Relaxed structures: Fm-3m Cu(110) on F-43m AlAs(110)

8 cells of Cu(110) on 3 of AlAs(110), with [001] along [1-1-2]; the film is strained by −2.8% and −2.8% in the plane and +2.9% along its normal. The learned potential PET-MAD placed the film on the substrate, for up to three pairs of terminations. DFT then relaxed up to 6 Å on each side of the interface, with the rest of the substrate held and the rest of the film rigid, and the same atoms of each slab alone.

The interface (Al27As27Cu80), relaxed in r2SCAN+rVV10:
134
Lattice="4.0073 5.6672 0 -8.0146 5.6672 0 0 0 43.2" pbc="T T F"
As -2.008 4.08 6.877
As 2 4.08 6.877
As -2.008 9.747 6.877
Al -4.011 5.238 7.556
Al -0.003 5.238 7.556
Al -4.011 10.905 7.556
Al -2.003 2.849 8.999
Al 2.004 2.848 8.999
Al -2.003 8.516 8.999
As -0.001 1.425 9.112
As -4.008 7.093 9.112
As -0.001 7.093 9.112
As -2.003 4.222 11.075
As 2.005 4.222 11.075
Al -4.006 5.652 11.115
Al 0.001 5.652 11.115
As -2.003 9.889 11.075
Al -4.006 11.32 11.115
As 0 1.417 13.098
Al -2.004 2.834 13.098
Al 2.004 2.834 13.098
As -4.007 7.084 13.098
As 0 7.084 13.098
Al -2.004 8.501 13.098
Al 0 0 15.102
As -6.011 4.25 15.102
As -2.004 4.25 15.102
As 2.004 4.25 15.102
Al -4.007 5.667 15.102
Al 0 5.667 15.102
As 0 1.417 17.105
Al -2.004 2.834 17.105
Al 2.004 2.834 17.105
As -4.007 7.084 17.105
As 0 7.084 17.105
Al -2.004 8.501 17.105
Al -4.01 11.261 19.026
As 1.993 4.227 19.096
As -2.002 4.332 19.064
Al -4.025 5.686 19.134
As -1.995 9.881 19.129
Al 0.023 5.707 19.157
As -0.075 1.466 20.88
Al -2.014 2.912 21.023
Al -6.006 8.36 21.007
As -3.979 6.978 21.224
As 0.013 7.138 21.194
Al -2.056 8.484 21.167
As -6.225 4.524 22.929
Al 3.646 5.837 22.873
As 1.949 4.105 22.953
As -1.957 3.916 23.315
Al -3.959 5.547 23.35
Al 0.667 6.269 23.437
Cu -1.355 1.663 24.678
Cu 0.234 4.132 24.656
Cu -1.547 5.871 24.718
Cu -3.534 2.844 24.793
Cu -5.574 8.58 24.923
Cu -7.397 5.82 25.006
Cu -3.505 7.311 24.961
Cu -5.502 4.272 25.079
Cu 2.486 5.11 26.043
Cu 0.483 6.43 26.012
Cu -3.486 5.111 26.137
Cu 0.49 2.225 26.223
Cu -1.53 3.655 26.202
Cu -5.45 6.521 26.23
Cu -1.492 7.846 26.211
Cu -3.536 9.341 26.255
Cu -1.544 1.503 27.41
Cu -3.519 2.944 27.408
Cu 0.516 4.377 27.385
Cu -5.505 4.366 27.507
Cu -7.52 5.783 27.493
Cu -1.497 5.768 27.455
Cu -3.483 7.213 27.52
Cu -5.511 8.639 27.467
Cu -1.507 3.644 28.73
Cu -3.498 5.071 28.737
Cu 2.497 5.074 28.721
Cu 0.495 6.487 28.697
Cu 0.486 2.252 28.75
Cu -5.508 6.499 28.764
Cu -1.488 7.905 28.772
Cu -3.503 9.324 28.79
Cu -1.509 1.524 30.046
Cu -3.503 2.943 30.041
Cu 0.499 4.376 30.039
Cu -5.504 4.372 30.072
Cu -7.518 5.786 30.059
Cu -1.497 5.777 30.053
Cu -3.508 7.191 30.072
Cu -5.514 8.62 30.057
Cu 0.501 2.24 31.356
Cu -1.503 3.657 31.356
Cu -3.507 5.074 31.356
Cu 2.504 5.074 31.356
Cu -5.51 6.491 31.356
Cu 0.501 6.491 31.356
Cu -1.503 7.907 31.356
Cu -3.507 9.324 31.356
Cu -1.503 1.532 32.628
Cu -3.507 2.949 32.628
Cu -5.511 4.366 32.628
Cu 0.5 4.366 32.628
Cu -7.514 5.782 32.628
Cu -1.504 5.782 32.628
Cu -3.507 7.199 32.628
Cu -5.511 8.616 32.628
Cu 0.501 2.239 33.899
Cu -1.503 3.656 33.899
Cu -3.506 5.073 33.899
Cu 2.505 5.073 33.899
Cu -5.51 6.49 33.899
Cu 0.501 6.49 33.899
Cu -1.503 7.907 33.899
Cu -3.506 9.323 33.899
Cu -1.503 1.529 35.211
Cu -3.507 2.946 35.211
Cu -5.511 4.363 35.211
Cu 0.5 4.363 35.211
Cu -7.514 5.779 35.211
Cu -1.503 5.779 35.211
Cu -3.507 7.196 35.211
Cu -5.511 8.613 35.211
Cu 0.499 2.237 36.406
Cu -1.504 3.654 36.406
Cu -3.508 5.071 36.406
Cu 2.503 5.071 36.406
Cu -5.512 6.487 36.406
Cu 0.499 6.487 36.406
Cu -1.504 7.904 36.406
Cu -3.508 9.321 36.406

The strained slab of Fm-3m Cu(110) alone (Cu80), relaxed in r2SCAN+rVV10:
80
Lattice="4.0073 5.6672 0 -8.0146 5.6672 0 0 0 25.6" pbc="T T F"
Cu -1.504 1.527 7.025
Cu -3.508 2.943 7.025
Cu -5.512 4.36 7.025
Cu 0.499 4.36 7.025
Cu -7.515 5.777 7.025
Cu -1.504 5.777 7.025
Cu -3.508 7.194 7.025
Cu -5.512 8.611 7.025
Cu 0.499 2.235 8.227
Cu -1.504 3.652 8.227
Cu -3.508 5.069 8.227
Cu 2.503 5.069 8.227
Cu -5.512 6.486 8.227
Cu 0.499 6.486 8.227
Cu -1.504 7.902 8.227
Cu -3.508 9.319 8.227
Cu -1.504 1.527 9.543
Cu -3.508 2.944 9.543
Cu -5.511 4.36 9.543
Cu 0.499 4.36 9.543
Cu -7.515 5.777 9.543
Cu -1.504 5.777 9.543
Cu -3.508 7.194 9.543
Cu -5.512 8.611 9.543
Cu 0.5 2.235 10.826
Cu -1.504 3.652 10.826
Cu -3.508 5.069 10.826
Cu 2.503 5.069 10.826
Cu -5.511 6.486 10.826
Cu 0.5 6.486 10.826
Cu -1.504 7.902 10.826
Cu -3.508 9.319 10.826
Cu -1.504 1.527 12.144
Cu -3.508 2.944 12.144
Cu -5.511 4.361 12.144
Cu 0.5 4.361 12.145
Cu -7.515 5.777 12.144
Cu -1.504 5.777 12.145
Cu -3.508 7.194 12.145
Cu -5.511 8.611 12.144
Cu 0.5 2.236 13.439
Cu -1.504 3.652 13.439
Cu -3.508 5.069 13.439
Cu 2.503 5.069 13.439
Cu -5.511 6.486 13.439
Cu 0.5 6.486 13.439
Cu -1.504 7.903 13.439
Cu -3.507 9.319 13.439
Cu -1.504 1.527 14.711
Cu -3.508 2.944 14.711
Cu -5.512 4.361 14.711
Cu 0.499 4.361 14.711
Cu -7.515 5.778 14.711
Cu -1.504 5.778 14.711
Cu -3.508 7.194 14.711
Cu -5.512 8.611 14.711
Cu 0.5 2.235 15.982
Cu -1.503 3.651 15.982
Cu -3.507 5.068 15.982
Cu 2.504 5.068 15.982
Cu -5.511 6.485 15.982
Cu 0.5 6.485 15.982
Cu -1.503 7.902 15.982
Cu -3.507 9.319 15.982
Cu -1.504 1.524 17.294
Cu -3.508 2.941 17.294
Cu -5.512 4.358 17.294
Cu 0.499 4.358 17.294
Cu -7.515 5.775 17.294
Cu -1.504 5.775 17.294
Cu -3.508 7.191 17.294
Cu -5.512 8.608 17.294
Cu 0.498 2.232 18.489
Cu -1.505 3.649 18.489
Cu -3.509 5.066 18.489
Cu 2.502 5.066 18.489
Cu -5.513 6.483 18.489
Cu 0.498 6.483 18.489
Cu -1.505 7.899 18.489
Cu -3.509 9.316 18.489
